Relaxed surfaces of DyMoO4Br (P-1)

Miller indices refer to the conventional cell with roughly a = 6.9 Å, b = 7.3 Å, c = 11.1 Å, alpha = 105.5°, beta = 107.3°, gamma = 93.0°. A slab's termination, or an adsorbate's site, needn't be the most stable one. Unless it was free, the lattice is the bulk crystal's, which may come from another functional.

A (010) slab (8 Br, 8 Dy, 8 Mo and 32 O atoms), relaxed in r2SCAN+rVV10:
56
Lattice="6.807 0 0 3.2583 10.3313 0 0 0 29.1917" pbc="T T F"
Br 1.922 5.077 7.334
O 6.901 2.018 7.69
O 4.159 2.479 8.602
Dy 1.964 2.917 8.83
Mo 5.76 1.839 8.997
O 8.063 7.725 9.294
O 5.663 0.137 9.422
Br 2.112 0.203 9.723
O 5.158 7.498 9.872
Dy 3.202 8.607 10.107
O 6.699 2.85 10.182
Mo 6.819 7.306 10.468
O 2.56 4.006 10.655
O 7.004 5.628 11.025
O 2.823 6.778 11.357
O 7.143 8.396 11.817
Mo 2.927 5.132 11.95
O 3.159 9.546 12.123
Dy 6.574 3.791 12.257
O 4.578 4.841 12.431
Br 4.481 1.665 12.466
O 0.998 1.913 12.701
O 1.707 4.692 13.228
Mo 0.784 0.282 13.275
Dy 7.797 9.34 13.713
O 5.602 9.982 13.725
O 6.336 3.772 14.541
Br 6.313 6.953 14.583
Br 2.918 7.405 14.609
O 6.445 0.254 14.651
O 3.63 4.376 15.467
Dy 8.242 5.018 15.478
Mo 5.189 3.745 15.917
O 7.524 9.665 15.963
O 4.975 2.113 16.49
Br 1.492 2.361 16.726
O 4.654 9.517 16.76
Dy 6.206 0.235 16.934
O 6.073 4.812 17.069
Mo 6.304 9.226 17.241
O 2.089 5.962 17.374
O 6.408 7.58 17.834
O 9.035 8.729 18.167
O 3.413 0.02 18.537
Mo 2.412 7.051 18.724
O 6.081 1.176 19.009
Dy 6.03 5.75 19.085
O 4.073 6.859 19.32
Br 3.861 3.823 19.469
O 7.117 3.889 19.769
O 7.975 6.632 19.898
Mo 7.02 2.187 20.195
Dy 4.009 1.11 20.361
O 1.814 1.547 20.59
O 5.879 2.008 21.502
Br 7.31 9.281 21.857

A (100) slab (8 Br, 8 Dy, 8 Mo and 32 O atoms), relaxed in r2SCAN+rVV10:
56
Lattice="7.1326 0 0 -2.7256 10.4844 0 0 0 28.7446" pbc="T T F"
O 1.42 2.16 7.745
O -1.591 7.228 7.9
Br 2.148 8.72 9.191
Mo 1.557 2.238 9.414
Br 5.292 3.531 9.382
Mo -1.534 7.371 9.571
O 2.964 1.235 9.945
O 1.733 3.96 9.877
O -1.372 9.074 9.999
O 0.21 1.246 10.193
O -0.187 6.361 10.274
Dy 5.115 0.865 10.448
O 4.22 6.461 10.38
Dy 2.008 6.045 10.644
Dy -1.3 10.447 11.755
Dy 5.506 5.127 11.889
O 3.609 9.906 11.955
O 0.935 10.106 12.073
O 3.273 4.74 12.202
O 1.85 2.177 12.265
O 0.575 4.779 12.385
O 2.09 7.423 12.399
Br 5.438 2.355 12.761
Mo 2.24 9.118 12.804
Mo 1.942 3.781 12.947
Br -1.324 7.757 13.042
O 1.181 0.168 14.066
O 5.31 5.003 14.218
O 2.31 9.31 14.526
O 2.032 3.66 14.679
Br 1.811 6.555 15.703
Mo 1.271 0.047 15.797
Mo 5.38 5.194 15.941
Br 4.907 1.473 15.984
O -1.603 6.89 16.346
O -0.088 9.533 16.359
O 1.363 1.651 16.48
O 4.347 9.573 16.543
O -0.448 4.206 16.672
O 4.012 4.407 16.79
Dy 2.114 9.185 16.856
Dy 1.788 3.865 16.99
Dy -1.521 8.267 18.1
Dy 5.23 2.963 18.297
O 3.4 7.851 18.364
O 0.674 7.952 18.47
O 3.003 2.582 18.551
O 1.86 5.238 18.746
O 0.249 2.593 18.8
O -1.245 10.352 18.868
Mo 2.022 6.941 19.173
Mo 1.656 1.59 19.331
Br 5.054 0.297 19.363
Br 5.472 5.592 19.553
O 2.078 7.084 20.845
O 1.793 1.668 20.999

A (-111) slab (12 Br, 12 Dy, 12 Mo and 48 O atoms), relaxed in r2SCAN+rVV10:
84
Lattice="9.5673 0 0 0.1962 10.922 0 0 0 32.2964" pbc="T T F"
O 1.858 4.538 7.91
O 5.107 10.743 8.853
Br 5.798 7.328 8.984
Mo 1.406 4.828 9.502
O 9.41 5.721 9.498
O 1.158 3.241 10.33
O 2.657 5.875 10.266
Br 6.126 3.965 10.373
Mo 4.752 0.03 10.516
Dy 7.737 6.321 10.673
O 3.334 1.091 10.833
O 6.248 0.83 11.149
O 4.622 9.348 11.243
Dy 4.073 7.203 11.27
O 0.725 10.505 11.524
O 8.994 7.962 11.612
Dy 1.492 1.649 11.746
O 6.185 6.944 12.284
O 2.248 8.174 12.267
Mo 0.669 8.958 12.358
Dy 6.962 2.281 12.554
Br 8.596 4.723 12.784
O 3.955 5.627 12.911
O 2.298 3.33 13.012
O 9.212 1.751 13.242
O 5.053 2.991 13.355
Mo 3.707 4.069 13.699
Br 6.785 10.639 13.967
Br 2.694 0.34 14.084
Mo 6.027 6.908 14.089
O 0.434 9.148 14.131
O 4.6 7.876 14.436
O 5.889 5.298 14.811
Br 1.32 6.181 14.842
O 7.404 7.678 14.83
Mo 9.07 2.059 15.025
O 7.417 2.752 15.039
Dy 2.667 8.686 15.228
O 3.639 4.005 15.52
O 0.688 3.172 15.665
O 9.142 0.561 15.912
Dy 8.51 9.365 15.883
O 4.972 1.569 16.385
Dy 5.8 3.687 16.414
O 4.055 9.88 16.631
O 1.104 9.047 16.777
Dy 2.076 4.366 17.069
Mo 5.044 0.071 17.271
O 6.893 10.3 17.258
O 6.906 5.374 17.467
Br 3.423 6.871 17.455
O 8.421 7.754 17.486
O 0.142 5.176 17.86
Br 1.853 1.79 18.212
O 4.309 3.904 18.165
Mo 8.283 6.144 18.208
Br 7.525 2.413 18.33
Mo 1.035 8.983 18.597
O 9.257 10.061 18.941
O 4.901 0.379 19.054
O 2.445 9.722 19.285
O 0.787 7.425 19.385
Br 5.714 8.329 19.512
Dy 7.348 10.771 19.742
Mo 4.074 4.094 19.938
O 2.494 4.878 20.029
O 8.125 6.108 20.012
Dy 3.054 0.481 20.551
O 5.316 5.09 20.684
O 4.018 2.547 20.772
Dy 0.67 5.849 21.027
O 7.866 1.3 21.148
O 0.121 3.704 21.053
O 1.212 1.039 21.464
Dy 6.573 6.731 21.623
Mo 9.362 2.1 21.78
Br 8.184 9.087 21.923
O 2.085 7.177 22.031
O 3.585 9.811 21.967
O 4.9 7.331 22.798
Mo 3.336 8.224 22.795
Br 8.512 5.724 23.312
O 9.203 2.309 23.444
O 2.885 8.514 24.387

A (01-1) slab (8 Br, 8 Dy, 8 Mo and 32 O atoms), relaxed in r2SCAN+rVV10:
56
Lattice="6.807 0 0 -3.1318 10.7628 0 0 0 29.179" pbc="T T F"
Br 1.477 4.3 7.329
O 3.276 7.381 7.713
O -0.839 6.822 8.74
Dy 1.371 6.418 8.861
Mo 4.369 7.517 9.056
O 2.564 1.252 9.536
O -2.315 9.2 9.569
Br 1.212 9.163 9.658
O 3.367 6.519 10.191
Dy 6.529 0.052 10.711
O 0.112 2.269 10.704
O 1.094 5.122 10.676
Mo 2.892 1.358 11.189
O 5.167 4.377 11.293
O 4.584 0.918 11.441
Mo 0.022 3.869 11.445
O 2.638 3.069 11.667
O 1.656 0.183 11.93
Dy 3.144 5.187 11.999
O 3.203 9.431 12.412
O 1.864 6.89 12.815
Br -1.568 6.997 13.043
O 0.44 3.871 13.149
Mo 2.058 8.503 13.445
O 0.502 9.274 13.561
Dy -1.693 9.789 13.878
O 3.134 4.632 14.2
Br 6.303 1.021 14.521
Br 2.929 1.407 14.658
O 2.965 8.559 14.979
Dy 0.986 3.402 15.301
O 5.598 3.917 15.618
Mo 4.042 4.688 15.734
O -1.148 9.32 16.03
Br 0.86 6.194 16.136
O 4.236 6.301 16.364
O 2.896 3.76 16.767
O 0.768 2.246 17.249
Dy 2.955 8.004 17.18
O 3.461 10.122 17.512
O 4.648 1.511 17.738
Mo -0.73 9.322 17.734
O 0.932 8.814 17.886
Mo 6.34 1.07 17.99
O 2.313 0.159 18.476
Dy 2.702 2.376 18.468
O -1.802 8.069 18.503
O 2.733 6.672 18.988
Br 4.888 4.028 19.521
O -0.139 1.176 19.643
O 1.608 3.992 19.61
Mo 1.731 5.674 20.123
Dy 4.729 6.773 20.318
O 0.132 6.369 20.439
O 2.823 5.81 21.466
Br -2.184 8.891 21.85

A (001) slab (8 Br, 8 Dy, 8 Mo and 32 O atoms), relaxed in r2SCAN+rVV10:
56
Lattice="6.807 0 0 -0.4169 7.1204 0 0 0 34.7983" pbc="T T F"
O 6.386 2.489 7.128
Br 3.667 5.831 7.493
Mo 6.57 2.483 8.792
O 1.521 2.527 9.123
O 5.649 1.065 9.439
O 5.415 3.75 9.472
Dy 4.925 5.971 9.838
Dy 3.527 2.456 10.11
O 0.376 5.872 10.231
O 3.28 0.224 10.481
O 3.055 4.64 10.605
Mo 1.915 5.954 11.065
O 4.596 2.44 12.05
Br 1.252 2.311 12.203
Br 5.092 6.242 12.717
O 1.714 6.011 12.797
Mo 4.368 2.495 13.781
O 3.259 3.824 14.223
O 3.42 1.124 14.44
O 5.926 2.657 14.534
Dy 2.95 6 14.741
Dy 1.332 2.541 15.085
O 0.823 0.363 15.392
O 1.001 4.785 15.38
O 4.999 5.696 15.742
Mo -0.136 5.983 16.136
O 2.59 6.522 16.911
Br 3.206 2.875 17.22
Br 6.606 2.602 17.578
O -0.002 6.076 17.887
Mo 2.724 6.615 18.662
O 4.396 6.902 19.056
O 2.005 0.693 19.418
O 2.182 5.115 19.406
Dy 1.674 2.936 19.714
Dy -0.362 6.598 20.057
O 3.886 2.82 20.265
O 6.392 4.353 20.358
O 6.553 1.653 20.575
Mo 5.445 2.983 21.018
O 0.875 6.587 22.001
Br 4.303 6.355 22.082
Br 1.753 3.166 22.595
O 5.216 3.037 22.749
Mo 0.673 6.644 23.733
O 6.757 0.837 24.193
O -0.275 5.254 24.318
O 2.212 6.726 24.567
Dy 6.285 3.021 24.689
Dy 4.47 6.627 24.96
O 4.397 1.728 25.326
O 4.163 4.412 25.36
O 1.484 2.95 25.675
Mo 3.242 2.994 26.006
Br 5.728 6.767 27.305
O 3.426 2.989 27.67

A (100) slab (12 Br, 12 Dy, 12 Mo and 48 O atoms), relaxed in r2SCAN+rVV10 with the first 32 atoms held:
84
Lattice="7.1326 0 0 -2.7256 10.4844 0 0 0 35.1675" pbc="T T F"
O 0.937 0.253 14.093
O 5.31 4.992 14.365
O 2.31 9.32 14.379
O 2.277 3.574 14.652
Br 1.719 6.494 15.558
Mo 1.156 0.082 15.813
Br 4.928 1.534 16.026
Mo 5.416 5.176 16.095
O -0.092 9.67 16.132
O 1.254 1.695 16.51
O -1.606 6.869 16.495
Dy 2.045 9.164 16.648
O 4.305 9.511 16.584
O -0.406 4.186 16.813
Dy 1.84 3.843 16.873
O 4.029 4.425 16.947
O 3.193 7.668 18.221
Dy -1.75 8.251 18.295
O 0.496 7.907 18.354
Dy 5.177 2.929 18.52
O 2.917 2.582 18.584
O 1.696 5.224 18.672
O -1.164 10.399 18.658
O 0.182 2.423 19.036
Br 5.02 0.075 19.142
Mo 1.806 6.918 19.073
Mo 1.659 1.527 19.355
Br 5.503 5.599 19.609
O -2.187 8.519 20.516
O 4.912 2.773 20.788
O 1.913 7.101 20.802
O 1.879 1.355 21.075
O 1.32 2.224 7.714
O -1.391 7.219 7.975
Br 2.159 8.699 9.131
Mo 1.561 2.258 9.373
Br 5.391 3.607 9.433
Mo -1.387 7.381 9.647
O 3.038 1.316 9.756
O 1.762 3.971 9.877
O -1.278 9.09 10.062
O 0.251 1.239 10.198
Dy 5.134 0.911 10.381
O -0.085 6.36 10.424
O 4.332 6.513 10.42
Dy 2.135 6.042 10.568
O 3.574 9.876 11.834
Dy -1.358 10.459 11.818
Dy 5.581 5.155 12.012
O 0.896 10.118 11.963
O 1.965 2.143 12.214
O 3.333 4.769 12.157
O 2.058 7.397 12.319
O 0.618 4.662 12.519
Mo 2.195 9.105 12.667
Br 5.414 2.33 12.755
Mo 2.067 3.737 12.93
Br -1.326 7.796 13.154
Br 1.416 4.298 22.013
Mo -1.977 8.356 22.237
Br 1.808 9.764 22.413
Mo 5.028 2.989 22.5
O -0.528 7.431 22.649
O 5.165 4.697 22.849
O 3.889 7.325 23.011
O -1.875 9.95 22.953
O 6.327 1.976 23.204
Dy 1.641 6.939 23.156
Dy 1.448 1.634 23.35
O 3.648 2.217 23.333
Dy 5.087 6.052 24.599
O 2.891 5.58 24.748
O 0.174 5.733 24.744
Dy 4.814 0.698 24.787
O 2.564 0.37 24.969
O 1.368 3.003 25.105
O -1.672 8.122 25.29
O 6.91 0.293 25.411
Mo 1.477 4.712 25.521
Br 1.832 8.486 25.735
Mo -1.471 9.835 25.795
Br 5.064 3.394 26.036
O 1.481 4.875 27.193
O -1.23 9.869 27.454
